Relaxed surfaces of Sc5Se8 (C2/m)

Miller indices refer to the conventional cell with roughly a = 12.8 Å, b = 7.7 Å, c = 9.1 Å, beta = 133.4°. A slab's termination, or an adsorbate's site, needn't be the most stable one. Unless it was free, the lattice is the bulk crystal's, which may come from another functional.

A (31-2) slab (20 Sc and 32 Se atoms), relaxed in RPBE:
52
Lattice="12.2567 0 0 2.5421 15.3623 0 0 0 21.8953" pbc="T T F"
Se 3.185 7.328 7.062
Se 13.046 7.675 7.224
Se 11.638 0.062 7.448
Se 13.594 11.67 7.515
Se 12.256 3.788 7.556
Sc 1.424 1.527 8.33
Se 3.737 3.342 8.344
Sc 1.938 5.272 8.287
Sc 2.71 9.676 8.281
Se 5.019 10.927 8.315
Sc 3.41 13.36 8.3
Se 5.476 14.846 8.293
Se 8.751 2.519 9.346
Se 9.652 6.315 9.317
Se 10.106 10.157 9.283
Se 10.831 13.993 9.349
Sc 6.029 2.923 9.489
Sc 7.366 10.629 9.462
Sc 10.324 0.23 9.719
Sc 11.616 7.945 9.797
Sc 10.965 4.115 9.936
Sc 12.234 11.86 9.897
Se 12.508 1.867 10.728
Se 0.984 5.713 10.708
Se 13.831 9.543 10.658
Se 14.46 13.425 10.704
Se 6.514 4.837 11.145
Se 7.248 8.683 11.125
Se 7.838 12.487 11.149
Se 5.925 1.007 11.195
Sc 8.79 6.435 11.917
Sc 10.064 14.052 11.956
Sc 8.139 2.605 12.056
Sc 9.432 10.321 12.134
Sc 1.469 7.627 12.364
Sc 2.675 15.284 12.391
Se 10.104 4.236 12.536
Se 11.004 8.031 12.507
Se 11.466 11.919 12.504
Se 9.649 0.393 12.57
Se 3.762 7.208 13.509
Sc 6.075 9.023 13.523
Se 5.021 14.985 13.538
Sc 4.789 0.874 13.572
Sc 5.561 5.278 13.566
Se 4.564 11.067 13.56
Sc 6.631 12.552 13.553
Se 7.5 6.762 14.297
Se 8.704 14.242 14.338
Se 8.118 10.488 14.405
Se 6.71 2.875 14.629
Se 4.313 3.223 14.791

A (31-2) slab with N added as an adsorbate (1 N, 20 Sc and 32 Se atoms), relaxed in RPBE with the first 26 atoms held:
53
Lattice="12.2567 0 0 2.5421 15.3623 0 0 0 21.8953" pbc="T T F"
Se 3.185 7.328 5.812
Se 13.046 7.675 5.974
Se 11.638 0.062 6.198
Se 12.256 3.788 6.306
Se 13.594 11.67 6.265
Sc 1.938 5.272 7.037
Sc 2.71 9.676 7.031
Sc 3.41 13.36 7.05
Se 5.476 14.846 7.043
Sc 1.424 1.527 7.08
Se 3.737 3.342 7.094
Se 5.019 10.927 7.065
Se 10.106 10.157 8.033
Se 8.751 2.519 8.096
Se 9.652 6.315 8.067
Se 10.831 13.993 8.099
Sc 6.029 2.923 8.239
Sc 7.366 10.629 8.212
Sc 10.324 0.23 8.469
Sc 11.616 7.945 8.547
Sc 12.234 11.86 8.647
Sc 10.965 4.115 8.686
Se 13.831 9.543 9.408
Se 12.508 1.867 9.478
Se 0.984 5.713 9.458
Se 14.46 13.425 9.454
Se 7.188 8.662 9.845
Se 5.932 0.991 9.929
Se 6.525 4.848 9.881
Se 7.787 12.532 9.855
Sc 8.812 6.411 10.65
Sc 10.093 14.092 10.693
Sc 8.108 2.618 10.889
Sc 9.3 10.342 10.915
Sc 1.498 7.616 11.11
Sc 2.722 15.283 11.133
Se 9.678 0.372 11.313
Se 10.129 4.251 11.281
Se 10.982 8.068 11.254
Se 11.393 11.889 11.265
Se 3.87 7.42 12.132
Se 5.079 14.771 12.187
Sc 4.758 1.014 12.302
Sc 5.474 5.18 12.288
Sc 6.332 8.939 12.369
N 7.807 10.551 12.43
Sc 6.908 12.574 12.388
Se 3.754 3.339 13.026
Se 7.526 6.726 13.069
Se 8.751 14.288 13.103
Se 6.693 2.853 13.195
Se 5.109 10.975 13.854
Se 7.464 10.626 14.294

A (31-2) slab (20 Sc and 32 Se atoms), relaxed in RPBE with the first 26 atoms held:
52
Lattice="12.2567 0 0 2.5421 15.3623 0 0 0 21.8953" pbc="T T F"
Se 3.185 7.328 5.812
Se 13.046 7.675 5.974
Se 11.638 0.062 6.198
Se 12.256 3.788 6.306
Se 13.594 11.67 6.265
Sc 1.938 5.272 7.037
Sc 2.71 9.676 7.031
Sc 3.41 13.36 7.05
Se 5.476 14.846 7.043
Sc 1.424 1.527 7.08
Se 3.737 3.342 7.094
Se 5.019 10.927 7.065
Se 10.106 10.157 8.033
Se 8.751 2.519 8.096
Se 9.652 6.315 8.067
Se 10.831 13.993 8.099
Sc 6.029 2.923 8.239
Sc 7.366 10.629 8.212
Sc 10.324 0.23 8.469
Sc 11.616 7.945 8.547
Sc 12.234 11.86 8.647
Sc 10.965 4.115 8.686
Se 13.831 9.543 9.408
Se 12.508 1.867 9.478
Se 0.984 5.713 9.458
Se 14.46 13.425 9.454
Se 5.95 0.999 9.934
Se 6.537 4.838 9.883
Se 7.228 8.685 9.88
Se 7.81 12.486 9.905
Sc 8.776 6.351 10.664
Sc 10.079 14.142 10.705
Sc 9.428 10.313 10.793
Sc 8.145 2.621 10.889
Sc 1.466 7.607 11.113
Sc 2.684 15.302 11.14
Se 9.687 0.358 11.312
Se 10.174 4.253 11.274
Se 10.971 8.067 11.254
Se 11.398 11.902 11.268
Se 3.786 7.361 12.24
Sc 4.772 1.35 12.312
Se 3.288 3.425 12.286
Sc 5.374 4.876 12.298
Sc 6.127 8.587 12.281
Sc 6.809 12.993 12.311
Se 5.013 14.9 12.305
Se 7.47 6.583 13.054
Se 8.746 14.441 13.081
Se 6.823 2.828 13.179
Se 8.02 10.526 13.352
Se 5.635 10.909 13.544

A (31-2) slab with H added as an adsorbate (1 H, 20 Sc and 32 Se atoms), relaxed in RPBE with the first 26 atoms held:
53
Lattice="12.2567 0 0 2.5421 15.3623 0 0 0 21.8953" pbc="T T F"
Se 3.185 7.328 5.812
Se 13.046 7.675 5.974
Se 11.638 0.062 6.198
Se 12.256 3.788 6.306
Se 13.594 11.67 6.265
Sc 1.938 5.272 7.037
Sc 2.71 9.676 7.031
Sc 3.41 13.36 7.05
Se 5.476 14.846 7.043
Sc 1.424 1.527 7.08
Se 3.737 3.342 7.094
Se 5.019 10.927 7.065
Se 10.106 10.157 8.033
Se 8.751 2.519 8.096
Se 9.652 6.315 8.067
Se 10.831 13.993 8.099
Sc 6.029 2.923 8.239
Sc 7.366 10.629 8.212
Sc 10.324 0.23 8.469
Sc 11.616 7.945 8.547
Sc 12.234 11.86 8.647
Sc 10.965 4.115 8.686
Se 13.831 9.543 9.408
Se 12.508 1.867 9.478
Se 0.984 5.713 9.458
Se 14.46 13.425 9.454
Se 5.919 1.011 9.949
Se 6.51 4.831 9.905
Se 7.223 8.684 9.879
Se 7.809 12.495 9.898
Sc 8.793 6.391 10.662
Sc 10.077 14.097 10.7
Sc 8.159 2.609 10.884
Sc 9.396 10.325 10.881
Sc 1.466 7.62 11.114
Sc 2.69 15.288 11.136
Se 9.685 0.361 11.308
Se 10.163 4.261 11.273
Se 10.984 8.046 11.257
Se 11.426 11.919 11.262
Se 3.802 7.227 12.163
Se 5.068 14.983 12.22
Sc 5.519 5.015 12.348
Sc 6.087 8.752 12.283
Sc 6.722 12.825 12.309
Sc 4.86 1.151 12.363
H 2.275 3.585 12.478
Se 7.46 6.65 13.061
Se 8.712 14.357 13.095
Se 6.821 2.822 13.176
Se 8.029 10.504 13.192
Se 3.498 3.38 13.292
Se 5.114 10.983 13.27

A (31-2) slab with H added as an adsorbate (1 H, 20 Sc and 32 Se atoms), relaxed in RPBE with the first 26 atoms held:
53
Lattice="12.2567 0 0 2.5421 15.3623 0 0 0 21.8953" pbc="T T F"
Se 3.185 7.328 5.812
Se 13.046 7.675 5.974
Se 11.638 0.062 6.198
Se 12.256 3.788 6.306
Se 13.594 11.67 6.265
Sc 1.938 5.272 7.037
Sc 2.71 9.676 7.031
Sc 3.41 13.36 7.05
Se 5.476 14.846 7.043
Sc 1.424 1.527 7.08
Se 3.737 3.342 7.094
Se 5.019 10.927 7.065
Se 10.106 10.157 8.033
Se 8.751 2.519 8.096
Se 9.652 6.315 8.067
Se 10.831 13.993 8.099
Sc 6.029 2.923 8.239
Sc 7.366 10.629 8.212
Sc 10.324 0.23 8.469
Sc 11.616 7.945 8.547
Sc 12.234 11.86 8.647
Sc 10.965 4.115 8.686
Se 13.831 9.543 9.408
Se 12.508 1.867 9.478
Se 0.984 5.713 9.458
Se 14.46 13.425 9.454
Se 5.914 1.002 9.932
Se 6.505 4.842 9.887
Se 7.221 8.685 9.88
Se 7.805 12.494 9.902
Sc 8.789 6.397 10.664
Sc 10.073 14.095 10.701
Sc 8.149 2.611 10.888
Sc 9.394 10.323 10.874
Sc 1.464 7.617 11.117
Sc 2.688 15.291 11.139
Se 9.675 0.364 11.309
Se 10.149 4.26 11.273
Se 10.981 8.049 11.257
Se 11.422 11.919 11.262
Se 3.802 7.278 12.189
Se 5.053 14.94 12.246
Sc 4.826 1.167 12.321
Sc 5.478 5.009 12.306
Sc 6.105 8.754 12.297
Sc 6.74 12.817 12.327
Se 3.162 3.435 12.666
Se 7.439 6.627 13.057
Se 8.704 14.385 13.091
Se 6.757 2.832 13.157
Se 8.069 10.497 13.202
Se 5.16 10.975 13.325
H 3.446 3.394 14.123

A (31-2) slab with C added as an adsorbate (1 C, 20 Sc and 32 Se atoms), relaxed in RPBE with the first 26 atoms held:
53
Lattice="12.2567 0 0 2.5421 15.3623 0 0 0 21.8953" pbc="T T F"
Se 3.185 7.328 5.812
Se 13.046 7.675 5.974
Se 11.638 0.062 6.198
Se 12.256 3.788 6.306
Se 13.594 11.67 6.265
Sc 1.938 5.272 7.037
Sc 2.71 9.676 7.031
Sc 3.41 13.36 7.05
Se 5.476 14.846 7.043
Sc 1.424 1.527 7.08
Se 3.737 3.342 7.094
Se 5.019 10.927 7.065
Se 10.106 10.157 8.033
Se 8.751 2.519 8.096
Se 9.652 6.315 8.067
Se 10.831 13.993 8.099
Sc 6.029 2.923 8.239
Sc 7.366 10.629 8.212
Sc 10.324 0.23 8.469
Sc 11.616 7.945 8.547
Sc 12.234 11.86 8.647
Sc 10.965 4.115 8.686
Se 13.831 9.543 9.408
Se 12.508 1.867 9.478
Se 0.984 5.713 9.458
Se 14.46 13.425 9.454
Se 7.242 8.664 9.845
Se 7.797 12.48 9.904
Se 5.935 1.038 9.976
Se 6.511 4.805 9.973
Sc 8.783 6.436 10.646
Sc 10.01 14.048 10.697
Sc 8.226 2.609 10.83
Sc 9.414 10.315 10.885
Sc 1.469 7.628 11.114
Sc 2.609 15.278 11.161
Se 9.625 0.361 11.324
Se 10.16 4.268 11.284
Se 11.003 8.036 11.253
Se 11.433 11.926 11.253
Sc 4.522 0.735 12.213
Sc 6.039 8.985 12.229
Se 3.756 7.168 12.271
Se 4.486 10.982 12.25
Sc 6.54 12.481 12.299
Sc 5.593 5.279 12.434
Se 4.786 14.795 12.468
Se 7.532 6.822 13.04
Se 8.575 14.224 13.042
C 5.522 2.453 13.135
Se 8.065 10.464 13.144
Se 7.178 3.253 13.446
Se 3.903 3.332 13.499

A (31-2) slab with C added as an adsorbate (1 C, 20 Sc and 32 Se atoms), relaxed in RPBE with the first 26 atoms held:
53
Lattice="12.2567 0 0 2.5421 15.3623 0 0 0 21.8953" pbc="T T F"
Se 3.185 7.328 5.812
Se 13.046 7.675 5.974
Se 11.638 0.062 6.198
Se 12.256 3.788 6.306
Se 13.594 11.67 6.265
Sc 1.938 5.272 7.037
Sc 2.71 9.676 7.031
Sc 3.41 13.36 7.05
Se 5.476 14.846 7.043
Sc 1.424 1.527 7.08
Se 3.737 3.342 7.094
Se 5.019 10.927 7.065
Se 10.106 10.157 8.033
Se 8.751 2.519 8.096
Se 9.652 6.315 8.067
Se 10.831 13.993 8.099
Sc 6.029 2.923 8.239
Sc 7.366 10.629 8.212
Sc 10.324 0.23 8.469
Sc 11.616 7.945 8.547
Sc 12.234 11.86 8.647
Sc 10.965 4.115 8.686
Se 13.831 9.543 9.408
Se 12.508 1.867 9.478
Se 0.984 5.713 9.458
Se 14.46 13.425 9.454
Se 7.169 8.667 9.828
Se 6.455 4.782 9.941
Se 7.82 12.533 9.857
Se 5.926 0.987 9.964
Sc 8.784 6.428 10.634
Sc 10.124 14.063 10.662
Sc 8.162 2.616 10.843
Sc 9.38 10.264 10.875
Sc 2.702 15.289 11.119
Sc 1.928 7.583 11.212
Se 10.85 8.066 11.216
Se 9.69 0.368 11.329
Se 10.116 4.254 11.281
Se 11.406 11.883 11.259
C 3.912 7.458 12.11
Sc 5.139 5.559 12.172
Sc 6.033 8.699 12.231
Sc 6.842 12.839 12.243
Se 5.083 14.893 12.344
Sc 4.948 0.96 12.39
Se 3.568 9.378 12.596
Se 7.345 6.613 13.039
Se 7.686 10.558 13.114
Se 8.812 14.193 13.112
Se 2.801 6.183 13.277
Se 7.016 2.351 13.423
Se 4.814 3.332 13.649

A (31-2) slab with OH added as an adsorbate (1 H, 1 O, 20 Sc and 32 Se atoms), relaxed in RPBE with the first 26 atoms held:
54
Lattice="12.2567 0 0 2.5421 15.3623 0 0 0 21.8953" pbc="T T F"
Se 3.185 7.328 5.812
Se 13.046 7.675 5.974
Se 11.638 0.062 6.198
Se 12.256 3.788 6.306
Se 13.594 11.67 6.265
Sc 1.938 5.272 7.037
Sc 2.71 9.676 7.031
Sc 3.41 13.36 7.05
Se 5.476 14.846 7.043
Sc 1.424 1.527 7.08
Se 3.737 3.342 7.094
Se 5.019 10.927 7.065
Se 10.106 10.157 8.033
Se 8.751 2.519 8.096
Se 9.652 6.315 8.067
Se 10.831 13.993 8.099
Sc 6.029 2.923 8.239
Sc 7.366 10.629 8.212
Sc 10.324 0.23 8.469
Sc 11.616 7.945 8.547
Sc 12.234 11.86 8.647
Sc 10.965 4.115 8.686
Se 13.831 9.543 9.408
Se 12.508 1.867 9.478
Se 0.984 5.713 9.458
Se 14.46 13.425 9.454
Se 6.549 4.82 9.889
Se 7.235 8.702 9.874
Se 7.794 12.519 9.896
Se 5.928 1.012 9.957
Sc 8.84 6.447 10.624
Sc 10.089 14.077 10.677
Sc 8.167 2.625 10.787
Sc 9.418 10.34 10.826
Sc 2.677 15.293 11.122
Se 10.869 8.113 11.17
Se 9.66 0.394 11.324
Se 10.12 4.238 11.296
Se 11.436 11.939 11.273
Sc 1.442 7.501 11.39
Se 4.096 7.302 11.9
Sc 4.824 0.963 12.332
Sc 5.643 5.279 12.308
Sc 6.229 8.822 12.318
Sc 6.772 12.759 12.336
Se 5.069 14.974 12.261
Se 7.627 6.71 13.106
O 13.207 6.91 13.092
Se 8.761 14.326 13.126
Se 8.156 10.566 13.218
Se 6.696 2.845 13.415
Se 5.172 10.983 13.365
Se 4.313 3.298 13.563
H 12.428 6.843 13.66

A (31-2) slab with OH added as an adsorbate (1 H, 1 O, 20 Sc and 32 Se atoms), relaxed in RPBE with the first 26 atoms held:
54
Lattice="12.2567 0 0 2.5421 15.3623 0 0 0 21.8953" pbc="T T F"
Se 3.185 7.328 5.812
Se 13.046 7.675 5.974
Se 11.638 0.062 6.198
Se 12.256 3.788 6.306
Se 13.594 11.67 6.265
Sc 1.938 5.272 7.037
Sc 2.71 9.676 7.031
Sc 3.41 13.36 7.05
Se 5.476 14.846 7.043
Sc 1.424 1.527 7.08
Se 3.737 3.342 7.094
Se 5.019 10.927 7.065
Se 10.106 10.157 8.033
Se 8.751 2.519 8.096
Se 9.652 6.315 8.067
Se 10.831 13.993 8.099
Sc 6.029 2.923 8.239
Sc 7.366 10.629 8.212
Sc 10.324 0.23 8.469
Sc 11.616 7.945 8.547
Sc 12.234 11.86 8.647
Sc 10.965 4.115 8.686
Se 13.831 9.543 9.408
Se 12.508 1.867 9.478
Se 0.984 5.713 9.458
Se 14.46 13.425 9.454
Se 6.556 4.8 9.894
Se 7.22 8.682 9.854
Se 7.792 12.504 9.903
Se 5.926 1 9.954
Sc 8.826 6.42 10.616
Sc 10.083 14.059 10.678
Sc 8.173 2.605 10.782
Sc 9.407 10.306 10.835
Sc 2.677 15.292 11.121
Se 10.85 8.063 11.174
Se 9.659 0.375 11.327
Se 10.118 4.222 11.299
Se 11.424 11.914 11.266
Sc 1.447 7.738 11.397
Se 4.067 7.15 11.857
Sc 4.83 0.921 12.331
Sc 5.662 5.2 12.322
Sc 6.172 8.753 12.281
Sc 6.748 12.719 12.332
Se 5.063 14.951 12.268
Se 7.609 6.685 13.102
Se 8.75 14.276 13.125
O 13.491 8.293 13.154
Se 8.094 10.509 13.208
Se 5.109 10.928 13.292
Se 6.734 2.785 13.423
Se 4.354 3.227 13.621
H 1.567 8.468 14.042

A (31-2) slab with OH added as an adsorbate (1 H, 1 O, 20 Sc and 32 Se atoms), relaxed in RPBE with the first 26 atoms held:
54
Lattice="12.2567 0 0 2.5421 15.3623 0 0 0 21.8953" pbc="T T F"
Se 3.185 7.328 5.812
Se 13.046 7.675 5.974
Se 11.638 0.062 6.198
Se 12.256 3.788 6.306
Se 13.594 11.67 6.265
Sc 1.938 5.272 7.037
Sc 2.71 9.676 7.031
Sc 3.41 13.36 7.05
Se 5.476 14.846 7.043
Sc 1.424 1.527 7.08
Se 3.737 3.342 7.094
Se 5.019 10.927 7.065
Se 10.106 10.157 8.033
Se 8.751 2.519 8.096
Se 9.652 6.315 8.067
Se 10.831 13.993 8.099
Sc 6.029 2.923 8.239
Sc 7.366 10.629 8.212
Sc 10.324 0.23 8.469
Sc 11.616 7.945 8.547
Sc 12.234 11.86 8.647
Sc 10.965 4.115 8.686
Se 13.831 9.543 9.408
Se 12.508 1.867 9.478
Se 0.984 5.713 9.458
Se 14.46 13.425 9.454
Se 7.228 8.655 9.835
Se 6.51 4.843 9.898
Se 7.811 12.477 9.929
Se 5.91 1.014 9.966
Sc 8.787 6.405 10.663
Sc 10.01 14.061 10.688
Sc 9.444 10.257 10.827
Sc 8.116 2.631 10.882
Sc 1.532 7.604 11.113
Sc 2.605 15.313 11.146
Se 11.016 8.028 11.247
Se 9.63 0.359 11.314
Se 10.138 4.253 11.277
Se 11.408 11.905 11.269
Se 4.579 11.04 11.779
Se 3.848 7.337 12.21
Sc 5.495 5.205 12.337
Sc 6.438 12.927 12.252
Se 4.971 15.122 12.315
Sc 4.852 1.131 12.393
Sc 6.351 9.043 12.359
O 8.217 10.1 12.493
Se 7.508 6.749 13.069
Se 8.591 14.222 13.088
Se 6.801 2.86 13.238
Se 3.87 3.386 13.303
H 8.478 10.459 13.357
Se 5.428 11.097 14.022

A (31-2) slab with CO added as an adsorbate (1 C, 1 O, 20 Sc and 32 Se atoms), relaxed in RPBE with the first 26 atoms held:
54
Lattice="12.2567 0 0 2.5421 15.3623 0 0 0 21.8953" pbc="T T F"
Se 3.185 7.328 5.812
Se 13.046 7.675 5.974
Se 11.638 0.062 6.198
Se 12.256 3.788 6.306
Se 13.594 11.67 6.265
Sc 1.938 5.272 7.037
Sc 2.71 9.676 7.031
Sc 3.41 13.36 7.05
Se 5.476 14.846 7.043
Sc 1.424 1.527 7.08
Se 3.737 3.342 7.094
Se 5.019 10.927 7.065
Se 10.106 10.157 8.033
Se 8.751 2.519 8.096
Se 9.652 6.315 8.067
Se 10.831 13.993 8.099
Sc 6.029 2.923 8.239
Sc 7.366 10.629 8.212
Sc 10.324 0.23 8.469
Sc 11.616 7.945 8.547
Sc 12.234 11.86 8.647
Sc 10.965 4.115 8.686
Se 13.831 9.543 9.408
Se 12.508 1.867 9.478
Se 0.984 5.713 9.458
Se 14.46 13.425 9.454
Se 5.924 1.008 9.949
Se 6.528 4.828 9.898
Se 7.245 8.682 9.87
Se 7.824 12.489 9.904
Sc 8.791 6.431 10.652
Sc 10.061 14.052 10.703
Sc 8.152 2.599 10.8
Sc 9.429 10.327 10.87
Sc 2.679 15.284 11.137
Sc 1.479 7.645 11.16
Se 10.962 8.038 11.215
Se 9.651 0.387 11.322
Se 10.109 4.234 11.288
Se 11.465 11.922 11.255
Se 3.868 7.174 12.103
Sc 4.788 0.865 12.325
Sc 5.627 5.24 12.334
Sc 6.113 9.008 12.28
Sc 6.635 12.541 12.32
Se 5.022 14.975 12.293
Se 4.578 11.038 12.393
Se 7.539 6.756 13.062
Se 8.704 14.236 13.094
Se 8.146 10.487 13.157
Se 6.744 2.848 13.392
C 13.378 8.066 13.523
Se 4.349 3.204 13.575
O 13.245 8.252 14.638

A (31-2) slab with CO added as an adsorbate (1 C, 1 O, 20 Sc and 32 Se atoms), relaxed in RPBE with the first 26 atoms held:
54
Lattice="12.2567 0 0 2.5421 15.3623 0 0 0 21.8953" pbc="T T F"
Se 3.185 7.328 5.812
Se 13.046 7.675 5.974
Se 11.638 0.062 6.198
Se 12.256 3.788 6.306
Se 13.594 11.67 6.265
Sc 1.938 5.272 7.037
Sc 2.71 9.676 7.031
Sc 3.41 13.36 7.05
Se 5.476 14.846 7.043
Sc 1.424 1.527 7.08
Se 3.737 3.342 7.094
Se 5.019 10.927 7.065
Se 10.106 10.157 8.033
Se 8.751 2.519 8.096
Se 9.652 6.315 8.067
Se 10.831 13.993 8.099
Sc 6.029 2.923 8.239
Sc 7.366 10.629 8.212
Sc 10.324 0.23 8.469
Sc 11.616 7.945 8.547
Sc 12.234 11.86 8.647
Sc 10.965 4.115 8.686
Se 13.831 9.543 9.408
Se 12.508 1.867 9.478
Se 0.984 5.713 9.458
Se 14.46 13.425 9.454
Se 5.929 1.009 9.944
Se 6.506 4.846 9.892
Se 7.241 8.691 9.884
Se 7.841 12.485 9.899
Sc 8.788 6.44 10.663
Sc 10.066 14.053 10.695
Sc 8.134 2.622 10.793
Sc 9.442 10.321 10.878
Sc 1.47 7.626 11.111
Sc 2.691 15.263 11.179
Se 9.61 0.411 11.272
Se 10.101 4.244 11.289
Se 11.006 8.03 11.257
Se 11.473 11.922 11.254
Se 5.13 14.987 12.159
Sc 4.866 0.896 12.342
Sc 5.555 5.293 12.313
Se 3.764 7.226 12.263
Sc 6.09 9.035 12.293
Sc 6.678 12.557 12.317
Se 4.593 11.091 12.399
Se 7.499 6.766 13.051
Se 8.748 14.239 13.106
Se 8.154 10.481 13.16
Se 6.727 2.886 13.388
C 14.463 14.954 13.546
Se 4.333 3.24 13.565
O 14.272 14.816 14.659

A (31-2) slab with Sc2Se10 beyond the crystal's formula (12 Sc and 26 Se atoms), relaxed in r2SCAN+rVV10:
38
Lattice="7.6392 0 0 -1.9647 11.8146 0 0 0 28.7686" pbc="T T F"
Se 0.004 8.246 9.111
Se 3.776 8.241 9.08
Se 0.069 0.684 9.319
Se 1.902 9.331 10.107
Sc 5.705 9.889 10.056
Se 5.876 0.076 10.689
Se 1.809 0.059 10.793
Se 5.681 5.393 10.924
Se 1.859 5.501 10.879
Sc 3.831 7.044 11.533
Sc -0.117 7.027 11.562
Se 5.672 8.977 12.445
Se 3.822 2.629 12.773
Se -0.079 2.589 12.858
Sc 5.641 11.737 12.857
Sc 1.908 4.309 13.236
Sc 5.644 4.373 13.495
Se -0.013 6.234 14.078
Se 3.73 6.287 14.077
Se 3.767 11.72 14.692
Se -0.129 11.773 14.69
Sc 3.818 1.819 15.273
Sc -0.086 1.884 15.532
Se 1.902 3.604 15.91
Sc 1.857 6.27 15.912
Se 5.64 3.564 15.996
Se 1.825 9.03 16.324
Sc -0.025 10.98 17.207
Sc 3.666 10.963 17.236
Se 3.781 0.799 17.844
Se -0.037 0.692 17.89
Se 0.013 6.134 17.976
Se 3.586 6.117 18.08
Sc 1.792 8.118 18.713
Se 5.595 8.677 18.662
Se 1.754 5.509 19.45
Se -0.146 9.761 19.657
Se 3.721 9.766 19.689

A (31-2) slab with Sc3Se18 beyond the crystal's formula (28 Sc and 58 Se atoms), relaxed in r2SCAN+rVV10:
86
Lattice="11.9769 0 0 2.5063 15.0714 0 0 0 28.7686" pbc="T T F"
Se 12.49 12.695 7.76
Se 0.756 3.975 7.962
Se 2.436 13.879 8.549
Se 1.582 6.093 8.864
Se 10.724 13.65 9.033
Se 1.828 2.262 9.138
Se 8.871 2.396 9.103
Se 9.433 6.181 9.095
Se 10.157 9.979 9.164
Sc 11.309 7.759 9.895
Sc 10.063 0.331 9.973
Sc 10.616 4.107 10.02
Sc 12.109 11.292 10.197
Se 1.621 9.11 10.348
Se 12.163 1.932 10.842
Se 2.261 13.109 10.784
Se 6.343 4.762 10.885
Se 12.792 5.588 11.047
Se 7.009 8.607 11.026
Se 7.77 12.406 11.003
Se 5.908 0.833 11.092
Sc 7.764 2.659 11.611
Sc 8.331 6.382 11.581
Sc 9.059 10.172 11.638
Sc 9.75 13.809 12.023
Se 9.776 4.263 12.425
Se 10.477 7.956 12.396
Se 9.366 0.501 12.453
Se 11.184 11.657 12.532
Sc 13.209 7.834 12.627
Sc 0.033 0.014 12.83
Se 3.241 3.278 12.76
Se 3.83 7.195 12.793
Se 4.517 10.908 12.779
Se 5.149 14.709 12.844
Sc 5.191 4.936 13.215
Sc 6.528 12.467 13.332
Sc 4.73 1.218 13.515
Sc 5.927 8.78 13.451
Se 6.793 2.849 14.132
Se 7.326 6.537 14.143
Se 8.05 10.307 14.155
Se 12.919 5.759 14.41
Se 8.627 14.034 14.358
Se 12.246 1.873 14.637
Se 13.496 9.486 14.614
Se 2.243 13.257 14.625
Sc 2.333 3.504 15.253
Sc 3.642 11.014 15.318
Sc 3.041 7.327 15.436
Sc 4.379 14.857 15.554
Sc 7.03 4.708 15.938
Se 4.421 5.085 15.924
Se 3.822 1.444 16.009
Se 5.052 8.886 15.989
Se 5.739 12.599 15.976
Sc 8.337 11.96 16.142
Se 10.362 8.136 16.237
Se 9.264 0.46 16.344
Se 9.673 4.221 16.315
Se 11.069 11.837 16.373
Sc 11.796 5.984 16.746
Sc 12.487 9.622 17.131
Sc 11.276 2.063 17.158
Sc 13.215 13.412 17.188
Se 1.155 3.889 17.676
Se 2.56 11.186 17.743
Se 8.754 14.205 17.721
Se 1.799 7.387 17.765
Se 6.877 2.79 17.927
Se 3.227 15.032 17.884
Se 7.308 6.684 17.984
Se 7.948 10.683 18.421
Sc 9.437 8.501 18.572
Sc 8.424 0.615 18.748
Sc 8.977 4.391 18.795
Sc 10.237 12.035 18.874
Se 5.235 2.46 19.63
Se 11.389 9.815 19.605
Se 10.169 2.326 19.665
Se 10.823 6.144 19.736
Se 12.114 13.612 19.673
Se 7.988 13.701 19.905
Se 7.133 5.914 20.22
Se 6.307 0.747 20.807
Se 9.056 7.098 21.008

A (31-2) slab with ScSe12 beyond the crystal's formula (26 Sc and 52 Se atoms), relaxed in r2SCAN+rVV10:
78
Lattice="11.9769 0 0 2.5063 15.0714 0 0 0 28.7686" pbc="T T F"
Se 8.888 2.544 9.138
Se 9.481 6.128 9.138
Se 10.197 9.939 9.083
Se 10.829 13.799 9.087
Se 1.986 7.796 9.219
Se 3.132 14.609 9.255
Sc 10.091 0.31 10.025
Sc 11.342 7.857 10.01
Sc 11.922 11.64 10
Se 10.132 4.18 10.336
Se 0.519 1.517 10.538
Se 1.288 5.97 10.54
Se 6.356 4.805 10.869
Se 1.631 9.496 10.853
Se 7.692 12.33 10.89
Se 2.221 13.131 10.892
Se 5.717 0.979 10.974
Se 7.005 8.626 10.976
Sc 7.569 2.598 11.535
Sc 8.223 6.491 11.552
Sc 9.046 10.207 11.609
Sc 9.646 13.907 11.621
Se 10.473 7.852 12.436
Se 11.178 11.758 12.369
Se 9.263 0.603 12.451
Se 3.192 3.336 12.777
Sc 13.142 7.556 12.843
Se 4.481 10.879 12.799
Sc 11.903 0.068 12.859
Se 3.826 7.212 12.873
Se 5.076 14.7 12.873
Sc 5.188 4.95 13.218
Sc 6.504 12.478 13.224
Sc 4.653 1.241 13.456
Sc 5.948 8.785 13.46
Se 6.812 2.833 14.081
Se 7.384 6.509 14.071
Se 8.07 10.359 14.118
Se 8.637 14.086 14.117
Se 12.228 1.889 14.688
Se 12.909 5.707 14.652
Se 13.477 9.434 14.65
Se 14.162 13.285 14.698
Sc 2.41 3.481 15.313
Sc 3.621 11.008 15.308
Sc 3.066 7.315 15.544
Sc 4.382 14.844 15.55
Sc 7.137 4.654 15.909
Se 4.494 5.093 15.896
Sc 8.404 12.237 15.926
Se 5.743 12.581 15.895
Se 3.871 1.386 15.992
Se 5.088 8.914 15.97
Se 9.777 4.119 16.317
Se 11.073 11.942 16.333
Se 10.368 8.035 16.4
Sc 11.9 5.887 17.148
Sc 11.471 2.124 17.234
Sc 12.5 9.586 17.159
Sc 13.323 13.303 17.217
Se 1.347 3.743 17.795
Se 2.564 11.168 17.793
Se 7.348 6.662 17.877
Se 1.877 7.464 17.878
Se 7.938 10.298 17.916
Se 3.213 14.989 17.9
Se 6.544 3.205 18.231
Se 8.281 13.824 18.228
Se 8.908 0.542 18.433
Sc 8.949 4.412 18.743
Sc 9.625 8.153 18.769
Sc 10.204 11.936 18.758
Se 6.437 5.184 19.514
Se 7.584 11.998 19.549
Se 10.152 2.178 19.631
Se 12.065 13.665 19.63
Se 10.717 5.994 19.682
Se 11.35 9.854 19.686
